Relaxed structures from a DFT study of an adlayer of MoCp on Mo/N-terminated β-Mo2N(001)

They can include metastable forms and reference structures, such as a clean host or a free molecule. Learned potentials proposed many of the starting structures, and made any amorphous part.

A slab (C25H25Mo113N54), relaxed in rev-vdW-DF2 with the first 108 atoms held:
217
Lattice="12.7318 0 0 0 12.7318 0 0 0 30" pbc="T T F"
Mo 2.132 0 6
Mo 6.376 0 6
Mo 10.62 0 6
Mo 2.132 4.244 6
Mo 6.376 4.244 6
Mo 10.62 4.244 6
Mo 2.132 8.488 6
Mo 6.376 8.488 6
Mo 10.62 8.488 6
N 0.01 0 6.094
N 4.254 0 6.094
N 8.498 0 6.094
N 0.01 4.244 6.094
N 4.254 4.244 6.094
N 8.498 4.244 6.094
N 0.01 8.488 6.094
N 4.254 8.488 6.094
N 8.498 8.488 6.094
Mo 0.01 2.122 6.189
Mo 4.254 2.122 6.189
Mo 8.498 2.122 6.189
Mo 0.01 6.366 6.189
Mo 4.254 6.366 6.189
Mo 8.498 6.366 6.189
Mo 0.01 10.61 6.189
Mo 4.254 10.61 6.189
Mo 8.498 10.61 6.189
Mo 2.132 2.122 7.997
Mo 6.376 2.122 7.997
Mo 10.62 2.122 7.997
Mo 2.132 6.366 7.997
Mo 6.376 6.366 7.997
Mo 10.62 6.366 7.997
Mo 2.132 10.61 7.997
Mo 6.376 10.61 7.997
Mo 10.62 10.61 7.997
N 2.132 0 8.091
N 6.376 0 8.091
N 10.62 0 8.091
N 2.132 4.244 8.091
N 6.376 4.244 8.091
N 10.62 4.244 8.091
N 2.132 8.488 8.091
N 6.376 8.488 8.091
N 10.62 8.488 8.091
Mo 0.01 0 8.185
Mo 4.254 0 8.185
Mo 8.498 0 8.185
Mo 0.01 4.244 8.185
Mo 4.254 4.244 8.185
Mo 8.498 4.244 8.185
Mo 0.01 8.488 8.185
Mo 4.254 8.488 8.185
Mo 8.498 8.488 8.185
Mo 0.01 2.122 9.993
Mo 4.254 2.122 9.993
Mo 8.498 2.122 9.993
Mo 0.01 6.366 9.993
Mo 4.254 6.366 9.993
Mo 8.498 6.366 9.993
Mo 0.01 10.61 9.993
Mo 4.254 10.61 9.993
Mo 8.498 10.61 9.993
N 2.132 2.122 10.088
N 6.376 2.122 10.088
N 10.62 2.122 10.088
N 2.132 6.366 10.088
N 6.376 6.366 10.088
N 10.62 6.366 10.088
N 2.132 10.61 10.088
N 6.376 10.61 10.088
N 10.62 10.61 10.088
Mo 2.132 0 10.182
Mo 6.376 0 10.182
Mo 10.62 0 10.182
Mo 2.132 4.244 10.182
Mo 6.376 4.244 10.182
Mo 10.62 4.244 10.182
Mo 2.132 8.488 10.182
Mo 6.376 8.488 10.182
Mo 10.62 8.488 10.182
Mo 0.01 0 11.99
Mo 4.254 0 11.99
Mo 8.498 0 11.99
Mo 0.01 4.244 11.99
Mo 4.254 4.244 11.99
Mo 8.498 4.244 11.99
Mo 0.01 8.488 11.99
Mo 4.254 8.488 11.99
Mo 8.498 8.488 11.99
N 0.01 2.122 12.084
N 4.254 2.122 12.084
N 8.498 2.122 12.084
N 0.01 6.366 12.084
N 4.254 6.366 12.084
N 8.498 6.366 12.084
N 0.01 10.61 12.084
N 4.254 10.61 12.084
N 8.498 10.61 12.084
Mo 2.132 2.122 12.178
Mo 6.376 2.122 12.178
Mo 10.62 2.122 12.178
Mo 2.132 6.366 12.178
Mo 6.376 6.366 12.178
Mo 10.62 6.366 12.178
Mo 2.132 10.61 12.178
Mo 6.376 10.61 12.178
Mo 10.62 10.61 12.178
Mo 10.636 8.485 13.916
Mo 10.625 0.069 14.039
N 0.007 4.243 14.033
Mo 6.388 4.292 13.963
N 4.262 8.492 14.034
N 0.012 12.73 14.045
N 4.26 12.724 14.045
N 4.254 4.236 14.072
N 8.501 4.235 14.052
Mo 10.623 4.192 14.05
N 0.02 8.481 14.071
Mo 2.131 8.487 14.137
Mo 6.387 8.514 14.082
N 8.52 8.476 14.064
Mo 6.403 12.651 14.12
N 8.506 12.709 14.052
Mo 0.035 2.117 14.203
Mo 4.155 2.125 14.238
Mo 8.563 2.124 14.248
Mo 2.108 4.267 14.152
Mo 4.274 6.343 14.239
Mo 0.041 6.365 14.24
Mo 8.448 6.363 14.24
Mo 4.338 10.605 14.238
Mo 8.409 10.573 14.236
Mo 2.114 12.719 14.154
Mo 0.027 10.603 14.253
N 10.623 8.489 15.939
Mo 4.246 0.006 16.03
Mo 2.155 2.122 15.966
Mo 10.505 2.123 16.032
N 6.368 4.193 15.987
Mo 6.363 6.341 16.043
Mo 10.665 6.352 16.043
Mo 4.278 8.422 16.019
Mo 6.353 10.569 15.986
N 10.598 0.024 16.132
Mo 8.426 0.07 16.103
Mo 6.409 2.084 16.098
Mo 4.168 4.229 16.115
Mo 8.565 4.222 16.136
Mo 0.007 4.316 16.088
Mo 2.042 6.367 16.085
Mo 8.445 8.391 16.099
Mo 2.101 10.621 16.094
Mo 10.677 10.621 16.051
Mo 0.003 12.621 16.078
N 10.645 4.233 16.178
Mo 0.128 8.468 16.166
N 2.139 0.055 16.291
N 2.12 4.212 16.333
N 2.235 8.486 16.293
N 6.351 8.46 16.338
N 6.317 12.632 16.282
Mo 8.26 2.226 17.839
Mo 12.597 10.507 17.832
Mo 12.509 6.487 17.899
H 0.039 3.329 18.006
Mo 6.134 4.359 17.952
Mo 10.448 8.561 17.966
H 2.988 10.949 18.107
H 9.027 11.952 18.066
C 12.719 4.314 18.544
H 7.496 7.749 18.468
C 8.896 0.189 18.6
H 11.021 0.954 18.554
C 1.988 10.875 18.599
H 8.004 10.387 18.687
H 1.368 0.312 18.78
H 2.152 4.833 18.835
C 9.998 1.069 18.919
H 10.518 4.482 18.979
H 3.926 6.236 18.997
C 8.351 8.202 18.968
C 1.189 12.002 19.034
C 1.122 5 19.111
C 8.613 9.597 19.115
C 11.533 4.813 19.193
H 1.935 8.709 19.205
H 3.51 3.551 19.33
C 1.525 9.711 19.306
H 6.805 0.075 19.44
C 7.778 0.561 19.427
C 4.634 5.511 19.392
C 4.416 4.108 19.543
C 9.332 7.495 19.726
C 5.954 5.8 19.834
H 9.374 6.414 19.814
C 9.544 1.979 19.913
H 6.403 6.785 19.887
C 9.76 9.753 19.936
C 0.224 11.509 19.957
C 5.601 3.536 20.077
C 11.949 5.792 20.135
C 0.634 5.917 20.074
C 0.433 10.107 20.12
C 8.189 1.673 20.211
H 10.196 10.701 20.236
H 5.716 2.483 20.304
C 6.56 4.58 20.256
C 10.191 8.455 20.334
H 10.135 2.767 20.374
H 12.195 12.104 20.458
H 7.563 4.479 20.661
H 1.238 6.606 20.662
H 11.307 6.315 20.831
H 12.593 9.455 20.768
H 7.594 2.183 20.961
H 11.007 8.249 21.016

A slab (C30H30Mo114N54), relaxed in rev-vdW-DF2 with the first 108 atoms held:
228
Lattice="12.7318 0 0 0 12.7318 0 0 0 30" pbc="T T F"
Mo 2.132 0 6
Mo 6.376 0 6
Mo 10.62 0 6
Mo 2.132 4.244 6
Mo 6.376 4.244 6
Mo 10.62 4.244 6
Mo 2.132 8.488 6
Mo 6.376 8.488 6
Mo 10.62 8.488 6
N 0.01 0 6.094
N 4.254 0 6.094
N 8.498 0 6.094
N 0.01 4.244 6.094
N 4.254 4.244 6.094
N 8.498 4.244 6.094
N 0.01 8.488 6.094
N 4.254 8.488 6.094
N 8.498 8.488 6.094
Mo 0.01 2.122 6.189
Mo 4.254 2.122 6.189
Mo 8.498 2.122 6.189
Mo 0.01 6.366 6.189
Mo 4.254 6.366 6.189
Mo 8.498 6.366 6.189
Mo 0.01 10.61 6.189
Mo 4.254 10.61 6.189
Mo 8.498 10.61 6.189
Mo 2.132 2.122 7.997
Mo 6.376 2.122 7.997
Mo 10.62 2.122 7.997
Mo 2.132 6.366 7.997
Mo 6.376 6.366 7.997
Mo 10.62 6.366 7.997
Mo 2.132 10.61 7.997
Mo 6.376 10.61 7.997
Mo 10.62 10.61 7.997
N 2.132 0 8.091
N 6.376 0 8.091
N 10.62 0 8.091
N 2.132 4.244 8.091
N 6.376 4.244 8.091
N 10.62 4.244 8.091
N 2.132 8.488 8.091
N 6.376 8.488 8.091
N 10.62 8.488 8.091
Mo 0.01 0 8.185
Mo 4.254 0 8.185
Mo 8.498 0 8.185
Mo 0.01 4.244 8.185
Mo 4.254 4.244 8.185
Mo 8.498 4.244 8.185
Mo 0.01 8.488 8.185
Mo 4.254 8.488 8.185
Mo 8.498 8.488 8.185
Mo 0.01 2.122 9.993
Mo 4.254 2.122 9.993
Mo 8.498 2.122 9.993
Mo 0.01 6.366 9.993
Mo 4.254 6.366 9.993
Mo 8.498 6.366 9.993
Mo 0.01 10.61 9.993
Mo 4.254 10.61 9.993
Mo 8.498 10.61 9.993
N 2.132 2.122 10.088
N 6.376 2.122 10.088
N 10.62 2.122 10.088
N 2.132 6.366 10.088
N 6.376 6.366 10.088
N 10.62 6.366 10.088
N 2.132 10.61 10.088
N 6.376 10.61 10.088
N 10.62 10.61 10.088
Mo 2.132 0 10.182
Mo 6.376 0 10.182
Mo 10.62 0 10.182
Mo 2.132 4.244 10.182
Mo 6.376 4.244 10.182
Mo 10.62 4.244 10.182
Mo 2.132 8.488 10.182
Mo 6.376 8.488 10.182
Mo 10.62 8.488 10.182
Mo 0.01 0 11.99
Mo 4.254 0 11.99
Mo 8.498 0 11.99
Mo 0.01 4.244 11.99
Mo 4.254 4.244 11.99
Mo 8.498 4.244 11.99
Mo 0.01 8.488 11.99
Mo 4.254 8.488 11.99
Mo 8.498 8.488 11.99
N 0.01 2.122 12.084
N 4.254 2.122 12.084
N 8.498 2.122 12.084
N 0.01 6.366 12.084
N 4.254 6.366 12.084
N 8.498 6.366 12.084
N 0.01 10.61 12.084
N 4.254 10.61 12.084
N 8.498 10.61 12.084
Mo 2.132 2.122 12.178
Mo 6.376 2.122 12.178
Mo 10.62 2.122 12.178
Mo 2.132 6.366 12.178
Mo 6.376 6.366 12.178
Mo 10.62 6.366 12.178
Mo 2.132 10.61 12.178
Mo 6.376 10.61 12.178
Mo 10.62 10.61 12.178
Mo 10.632 8.485 13.927
N 0.008 4.235 14.05
Mo 6.383 4.303 13.967
N 0.018 8.473 14.033
N 4.264 8.487 14.028
N 4.255 12.724 14.03
Mo 6.382 12.659 14.032
N 8.512 12.714 14.036
Mo 10.62 0.068 14.108
N 4.263 4.234 14.079
N 8.503 4.241 14.078
Mo 2.13 8.486 14.105
Mo 6.39 8.494 14.105
N 8.516 8.475 14.056
N 0.015 12.73 14.067
Mo 0.009 2.114 14.219
Mo 4.135 2.112 14.221
Mo 8.592 2.12 14.231
Mo 10.622 4.2 14.15
Mo 2.126 4.266 14.16
Mo 4.283 6.345 14.237
Mo 0.039 6.354 14.234
Mo 8.438 6.355 14.244
Mo 0.017 10.605 14.24
Mo 4.323 10.612 14.236
Mo 8.415 10.58 14.236
Mo 2.135 12.72 14.182
N 10.591 8.474 15.948
Mo 2.143 2.13 15.977
N 6.369 4.249 16.02
Mo 6.362 6.367 16
Mo 4.258 8.438 16.006
Mo 6.369 10.578 15.951
Mo 10.658 10.591 16.03
Mo 4.219 0.076 16.093
Mo 8.461 0.101 16.09
Mo 6.414 2.099 16.079
Mo 10.517 2.116 16.052
Mo 4.17 4.137 16.126
Mo 12.714 4.343 16.114
Mo 2.054 6.363 16.056
Mo 10.664 6.373 16.063
Mo 8.419 8.404 16.086
Mo 0.109 8.458 16.107
Mo 2.088 10.614 16.072
N 6.346 12.625 16.122
Mo 12.676 12.571 16.098
N 10.581 0.005 16.239
Mo 8.539 4.14 16.156
N 2.204 8.485 16.242
N 2.074 0.055 16.302
N 2.097 4.228 16.318
N 10.621 4.23 16.295
N 6.321 8.477 16.331
Mo 12.61 6.606 17.945
Mo 12.611 10.323 17.888
H 3.826 12.013 17.905
Mo 8.145 2.013 18.041
H 0.116 3.45 18.004
Mo 6.153 4.411 18.041
Mo 10.466 8.639 17.981
H 2.993 10.529 18.051
Mo 5.37 2.059 18.321
H 7.41 8.542 18.349
C 0.039 4.45 18.521
C 4.236 0.091 18.561
H 11.248 2.264 18.571
C 2.014 10.545 18.585
H 8.535 10.947 18.558
H 10.268 12.495 18.603
H 10.563 4.714 18.826
H 3.941 6.428 18.753
H 1.423 12.713 18.814
H 2.204 4.882 18.928
C 8.336 8.746 18.882
H 2.503 1.488 19.019
C 10.3 1.964 19.02
H 6.22 11.886 19.004
C 9.801 0.625 19.077
C 11.569 4.974 19.127
H 6.458 7.276 19.115
H 1.925 8.374 19.14
C 8.89 10.05 19.06
C 1.29 11.684 19.102
C 1.167 5.092 19.157
C 3.467 1.075 19.298
C 4.734 5.875 19.254
C 1.529 9.378 19.269
C 5.448 12.6 19.287
C 6.078 6.312 19.415
H 8.961 6.764 19.729
C 9.105 7.837 19.682
C 9.452 2.778 19.841
C 8.659 0.619 19.919
C 4.608 4.604 19.882
H 3.691 4.037 19.994
C 9.981 9.949 19.959
H 9.584 3.82 20.095
C 6.793 5.296 20.121
C 11.961 5.912 20.12
C 0.652 5.997 20.122
C 0.354 11.207 20.051
C 0.496 9.793 20.151
H 8.066 12.476 20.172
H 10.57 10.78 20.325
C 5.434 0.709 20.427
C 4.206 1.421 20.448
C 8.452 1.939 20.397
C 5.875 4.253 20.425
H 7.829 5.325 20.44
C 10.102 8.591 20.357
H 12.384 11.83 20.602
H 11.294 6.436 20.791
H 1.245 6.657 20.754
H 12.662 9.14 20.806
H 6.082 3.378 21.029
H 7.702 2.257 21.111
H 10.809 8.22 21.09
H 6.202 0.757 21.193
H 3.908 2.144 21.203

A slab (C30H30Mo114N54), relaxed in rev-vdW-DF2 with the first 108 atoms held:
228
Lattice="12.7318 0 0 0 12.7318 0 0 0 30" pbc="T T F"
Mo 2.132 0 6
Mo 6.376 0 6
Mo 10.62 0 6
Mo 2.132 4.244 6
Mo 6.376 4.244 6
Mo 10.62 4.244 6
Mo 2.132 8.488 6
Mo 6.376 8.488 6
Mo 10.62 8.488 6
N 0.01 0 6.094
N 4.254 0 6.094
N 8.498 0 6.094
N 0.01 4.244 6.094
N 4.254 4.244 6.094
N 8.498 4.244 6.094
N 0.01 8.488 6.094
N 4.254 8.488 6.094
N 8.498 8.488 6.094
Mo 0.01 2.122 6.189
Mo 4.254 2.122 6.189
Mo 8.498 2.122 6.189
Mo 0.01 6.366 6.189
Mo 4.254 6.366 6.189
Mo 8.498 6.366 6.189
Mo 0.01 10.61 6.189
Mo 4.254 10.61 6.189
Mo 8.498 10.61 6.189
Mo 2.132 2.122 7.997
Mo 6.376 2.122 7.997
Mo 10.62 2.122 7.997
Mo 2.132 6.366 7.997
Mo 6.376 6.366 7.997
Mo 10.62 6.366 7.997
Mo 2.132 10.61 7.997
Mo 6.376 10.61 7.997
Mo 10.62 10.61 7.997
N 2.132 0 8.091
N 6.376 0 8.091
N 10.62 0 8.091
N 2.132 4.244 8.091
N 6.376 4.244 8.091
N 10.62 4.244 8.091
N 2.132 8.488 8.091
N 6.376 8.488 8.091
N 10.62 8.488 8.091
Mo 0.01 0 8.185
Mo 4.254 0 8.185
Mo 8.498 0 8.185
Mo 0.01 4.244 8.185
Mo 4.254 4.244 8.185
Mo 8.498 4.244 8.185
Mo 0.01 8.488 8.185
Mo 4.254 8.488 8.185
Mo 8.498 8.488 8.185
Mo 0.01 2.122 9.993
Mo 4.254 2.122 9.993
Mo 8.498 2.122 9.993
Mo 0.01 6.366 9.993
Mo 4.254 6.366 9.993
Mo 8.498 6.366 9.993
Mo 0.01 10.61 9.993
Mo 4.254 10.61 9.993
Mo 8.498 10.61 9.993
N 2.132 2.122 10.088
N 6.376 2.122 10.088
N 10.62 2.122 10.088
N 2.132 6.366 10.088
N 6.376 6.366 10.088
N 10.62 6.366 10.088
N 2.132 10.61 10.088
N 6.376 10.61 10.088
N 10.62 10.61 10.088
Mo 2.132 0 10.182
Mo 6.376 0 10.182
Mo 10.62 0 10.182
Mo 2.132 4.244 10.182
Mo 6.376 4.244 10.182
Mo 10.62 4.244 10.182
Mo 2.132 8.488 10.182
Mo 6.376 8.488 10.182
Mo 10.62 8.488 10.182
Mo 0.01 0 11.99
Mo 4.254 0 11.99
Mo 8.498 0 11.99
Mo 0.01 4.244 11.99
Mo 4.254 4.244 11.99
Mo 8.498 4.244 11.99
Mo 0.01 8.488 11.99
Mo 4.254 8.488 11.99
Mo 8.498 8.488 11.99
N 0.01 2.122 12.084
N 4.254 2.122 12.084
N 8.498 2.122 12.084
N 0.01 6.366 12.084
N 4.254 6.366 12.084
N 8.498 6.366 12.084
N 0.01 10.61 12.084
N 4.254 10.61 12.084
N 8.498 10.61 12.084
Mo 2.132 2.122 12.178
Mo 6.376 2.122 12.178
Mo 10.62 2.122 12.178
Mo 2.132 6.366 12.178
Mo 6.376 6.366 12.178
Mo 10.62 6.366 12.178
Mo 2.132 10.61 12.178
Mo 6.376 10.61 12.178
Mo 10.62 10.61 12.178
Mo 6.383 0.084 13.951
Mo 2.124 4.273 13.986
Mo 10.63 4.265 13.966
Mo 6.375 8.401 14.039
N 0.015 8.508 14.032
N 4.256 8.483 14.036
N 0.012 12.73 14.046
N 4.264 0 14.056
N 4.253 4.235 14.055
Mo 6.373 4.246 14.103
N 8.505 4.232 14.062
N 0.015 4.258 14.061
Mo 2.147 8.532 14.115
N 8.507 8.475 14.056
Mo 10.604 8.53 14.124
Mo 2.119 12.697 14.116
N 8.512 12.73 14.077
Mo 0.003 2.127 14.239
Mo 4.323 2.115 14.241
Mo 8.437 2.106 14.242
Mo 0.005 6.361 14.237
Mo 0.018 10.592 14.247
Mo 4.135 10.608 14.226
Mo 8.605 10.608 14.233
Mo 10.639 12.694 14.169
Mo 4.287 6.336 14.255
Mo 8.452 6.333 14.258
Mo 2.053 2.095 16.04
Mo 6.375 2.086 16.024
N 2.152 4.186 16.018
N 10.603 4.183 15.994
Mo 2.113 6.337 16.046
Mo 6.387 6.338 15.967
Mo 12.709 8.391 16.014
Mo 2.234 10.596 16.026
Mo 6.379 10.601 16.032
N 6.384 12.711 15.99
Mo 12.714 0.083 16.117
Mo 10.691 2.104 16.059
Mo 4.33 4.2 16.086
Mo 8.417 4.179 16.097
Mo 10.604 6.329 16.061
N 6.359 8.367 16.131
Mo 4.239 8.542 16.092
Mo 8.485 8.571 16.101
Mo 10.511 10.581 16.059
Mo 4.164 12.66 16.11
Mo 12.727 4.185 16.162
Mo 8.561 12.633 16.155
N 10.623 8.44 16.305
N 2.079 8.459 16.265
N 2.092 12.69 16.257
N 10.626 12.689 16.325
N 6.374 4.232 16.394
Mo 6.243 0.187 18.016
Mo 0.127 2.342 17.984
Mo 10.421 4.419 17.974
Mo 2.176 4.478 17.994
H 3.976 7.714 18.005
Mo 8.042 10.582 18.013
Mo 4.857 10.669 18.009
H 12.683 11.887 17.964
H 6.117 3.243 18.42
C 0.051 0.134 18.521
H 1.934 9.544 18.518
H 10.213 8.423 18.6
C 4.039 8.675 18.582
H 8.566 6.697 18.748
H 11.097 10.957 18.704
H 2.286 0.222 18.753
H 2.231 7.382 18.83
H 3.879 1.893 18.923
C 2.949 9.576 18.914
C 6.067 2.311 18.976
C 1.306 0.569 19.073
H 10.666 0.663 19.068
C 9.702 9.244 19.089
C 10.148 10.601 19.094
C 11.726 0.782 19.258
C 4.866 1.612 19.287
H 7.639 4.242 19.305
H 4.521 5.913 19.326
C 9.125 5.913 19.253
C 2.315 6.397 19.255
H 8.195 1.88 19.509
C 8.644 4.594 19.498
C 3.493 5.637 19.546
H 6.036 8.364 19.534
C 5.111 8.927 19.494
C 7.146 1.629 19.616
H 0.168 5.987 19.625
C 1.196 5.675 19.738
C 10.456 6.004 19.748
H 11.08 6.892 19.737
C 8.525 9.162 19.875
C 9.222 11.359 19.879
C 3.396 10.392 19.982
C 1.021 1.476 20.115
C 9.695 3.865 20.134
H 7.976 8.253 20.101
H 9.295 12.411 20.128
C 5.196 0.531 20.153
C 12.34 1.62 20.229
C 3.082 4.445 20.209
C 1.667 4.485 20.346
C 10.808 4.739 20.292
C 4.714 10.006 20.338
C 6.603 0.545 20.356
C 8.227 10.458 20.363
H 2.814 11.191 20.436
H 9.648 2.839 20.484
H 3.744 3.657 20.557
H 4.487 12.601 20.63
H 1.773 1.949 20.737
H 11.746 4.495 20.776
H 1.049 3.768 20.865
H 11.823 2.238 20.958
H 7.403 10.696 21.024
H 7.158 12.616 21.008
H 5.303 10.439 21.14

A slab (C30H30Mo114N54), relaxed in rev-vdW-DF2 with the first 108 atoms held:
228
Lattice="12.7318 0 0 0 12.7318 0 0 0 30" pbc="T T F"
Mo 2.132 0 6
Mo 6.376 0 6
Mo 10.62 0 6
Mo 2.132 4.244 6
Mo 6.376 4.244 6
Mo 10.62 4.244 6
Mo 2.132 8.488 6
Mo 6.376 8.488 6
Mo 10.62 8.488 6
N 0.01 0 6.094
N 4.254 0 6.094
N 8.498 0 6.094
N 0.01 4.244 6.094
N 4.254 4.244 6.094
N 8.498 4.244 6.094
N 0.01 8.488 6.094
N 4.254 8.488 6.094
N 8.498 8.488 6.094
Mo 0.01 2.122 6.189
Mo 4.254 2.122 6.189
Mo 8.498 2.122 6.189
Mo 0.01 6.366 6.189
Mo 4.254 6.366 6.189
Mo 8.498 6.366 6.189
Mo 0.01 10.61 6.189
Mo 4.254 10.61 6.189
Mo 8.498 10.61 6.189
Mo 2.132 2.122 7.997
Mo 6.376 2.122 7.997
Mo 10.62 2.122 7.997
Mo 2.132 6.366 7.997
Mo 6.376 6.366 7.997
Mo 10.62 6.366 7.997
Mo 2.132 10.61 7.997
Mo 6.376 10.61 7.997
Mo 10.62 10.61 7.997
N 2.132 0 8.091
N 6.376 0 8.091
N 10.62 0 8.091
N 2.132 4.244 8.091
N 6.376 4.244 8.091
N 10.62 4.244 8.091
N 2.132 8.488 8.091
N 6.376 8.488 8.091
N 10.62 8.488 8.091
Mo 0.01 0 8.185
Mo 4.254 0 8.185
Mo 8.498 0 8.185
Mo 0.01 4.244 8.185
Mo 4.254 4.244 8.185
Mo 8.498 4.244 8.185
Mo 0.01 8.488 8.185
Mo 4.254 8.488 8.185
Mo 8.498 8.488 8.185
Mo 0.01 2.122 9.993
Mo 4.254 2.122 9.993
Mo 8.498 2.122 9.993
Mo 0.01 6.366 9.993
Mo 4.254 6.366 9.993
Mo 8.498 6.366 9.993
Mo 0.01 10.61 9.993
Mo 4.254 10.61 9.993
Mo 8.498 10.61 9.993
N 2.132 2.122 10.088
N 6.376 2.122 10.088
N 10.62 2.122 10.088
N 2.132 6.366 10.088
N 6.376 6.366 10.088
N 10.62 6.366 10.088
N 2.132 10.61 10.088
N 6.376 10.61 10.088
N 10.62 10.61 10.088
Mo 2.132 0 10.182
Mo 6.376 0 10.182
Mo 10.62 0 10.182
Mo 2.132 4.244 10.182
Mo 6.376 4.244 10.182
Mo 10.62 4.244 10.182
Mo 2.132 8.488 10.182
Mo 6.376 8.488 10.182
Mo 10.62 8.488 10.182
Mo 0.01 0 11.99
Mo 4.254 0 11.99
Mo 8.498 0 11.99
Mo 0.01 4.244 11.99
Mo 4.254 4.244 11.99
Mo 8.498 4.244 11.99
Mo 0.01 8.488 11.99
Mo 4.254 8.488 11.99
Mo 8.498 8.488 11.99
N 0.01 2.122 12.084
N 4.254 2.122 12.084
N 8.498 2.122 12.084
N 0.01 6.366 12.084
N 4.254 6.366 12.084
N 8.498 6.366 12.084
N 0.01 10.61 12.084
N 4.254 10.61 12.084
N 8.498 10.61 12.084
Mo 2.132 2.122 12.178
Mo 6.376 2.122 12.178
Mo 10.62 2.122 12.178
Mo 2.132 6.366 12.178
Mo 6.376 6.366 12.178
Mo 10.62 6.366 12.178
Mo 2.132 10.61 12.178
Mo 6.376 10.61 12.178
Mo 10.62 10.61 12.178
Mo 6.38 4.319 13.924
N 0.012 8.472 14.028
N 4.26 8.487 14.017
N 8.505 8.487 14.047
Mo 10.627 8.483 13.982
Mo 6.379 12.644 14.049
N 8.514 12.722 14.046
N 0.016 0 14.067
Mo 10.627 0.059 14.121
N 0.008 4.227 14.054
N 4.26 4.236 14.065
N 8.5 4.247 14.081
Mo 10.627 4.212 14.149
Mo 2.128 8.469 14.08
Mo 6.391 8.505 14.091
N 4.249 12.719 14.054
Mo 2.122 -0.001 14.189
Mo 0.006 2.106 14.232
Mo 4.13 2.119 14.22
Mo 8.606 2.126 14.232
Mo 2.122 4.253 14.158
Mo 4.275 6.35 14.226
Mo 0.029 6.351 14.233
Mo 8.453 6.353 14.236
Mo 0.003 10.602 14.237
Mo 4.331 10.601 14.228
Mo 8.418 10.589 14.238
Mo 2.228 2.121 16.028
Mo 6.381 2.144 16.014
N 6.364 4.233 15.963
Mo 6.355 6.344 16.011
Mo 4.276 8.439 15.989
N 10.571 8.473 16.016
Mo 6.364 10.583 15.956
Mo 10.678 10.591 16.049
Mo 4.261 0.101 16.096
Mo 8.441 0.101 16.091
Mo 10.497 2.107 16.053
Mo 4.146 4.173 16.115
Mo 12.703 4.346 16.118
Mo 2.045 6.362 16.051
Mo 10.671 6.373 16.086
Mo 8.418 8.396 16.067
Mo 0.087 8.471 16.113
Mo 2.102 10.598 16.07
Mo 12.685 12.543 16.099
Mo 8.556 4.165 16.16
N 2.203 8.466 16.194
N 6.351 12.62 16.151
N 2.091 0.018 16.301
N 2.078 4.231 16.306
N 10.622 4.225 16.302
N 6.344 8.488 16.317
N 10.585 12.73 16.256
H 3.085 10.565 17.918
Mo 8.04 2.086 17.991
Mo 4.961 2.167 18.034
H 0.029 3.449 18.038
Mo 6.238 4.477 17.986
Mo 12.636 6.613 17.968
Mo 10.456 8.703 18.05
Mo 12.695 10.168 17.982
H 3.709 12.166 18.241
H 6.023 7.517 18.294
H 1.928 1.548 18.517
C 2.134 10.441 18.514
H 8.484 10.936 18.531
H 10.104 12.552 18.533
C 0.017 4.45 18.552
H 11.12 2.297 18.681
C 3.856 0.362 18.8
H 2.229 8.213 18.784
H 2.219 4.789 18.877
C 6.072 6.608 18.887
C 9.626 0.657 19.032
C 2.92 1.451 18.965
H 10.563 4.781 18.972
H 7.506 8.492 18.967
C 10.147 1.987 19.062
C 1.196 5.052 19.133
H 3.901 6.146 19.136
C 1.796 9.166 19.083
C 8.972 10.163 19.12
H 1.469 12.517 19.138
C 11.591 5.026 19.204
H 8.257 6.218 19.15
C 8.471 8.844 19.303
C 1.414 11.45 19.265
C 4.934 5.903 19.372
C 7.237 5.976 19.424
C 4.931 0.556 19.717
C 8.444 0.625 19.821
C 10.205 10.274 19.826
C 9.264 2.777 19.866
H 5.763 12.607 19.862
C 3.452 2.309 19.963
H 10.779 11.184 19.954
H 7.835 12.478 20.009
H 9.404 3.814 20.145
C 0.758 5.986 20.106
C 9.404 8.138 20.122
C 0.87 9.395 20.134
C 5.393 4.876 20.241
C 12.065 5.969 20.163
C 8.22 1.926 20.337
H 2.978 3.223 20.31
C 6.809 4.917 20.268
C 0.648 10.789 20.251
C 4.68 1.766 20.422
H 9.309 7.121 20.486
C 10.457 9.02 20.451
H 1.411 6.622 20.701
H 4.766 4.231 20.838
H 11.454 6.559 20.837
H 0.44 8.623 20.759
H 7.449 4.281 20.866
H 7.41 2.209 20.998
H 12.724 11.275 20.97
H 11.279 8.797 21.118
H 5.309 2.184 21.201
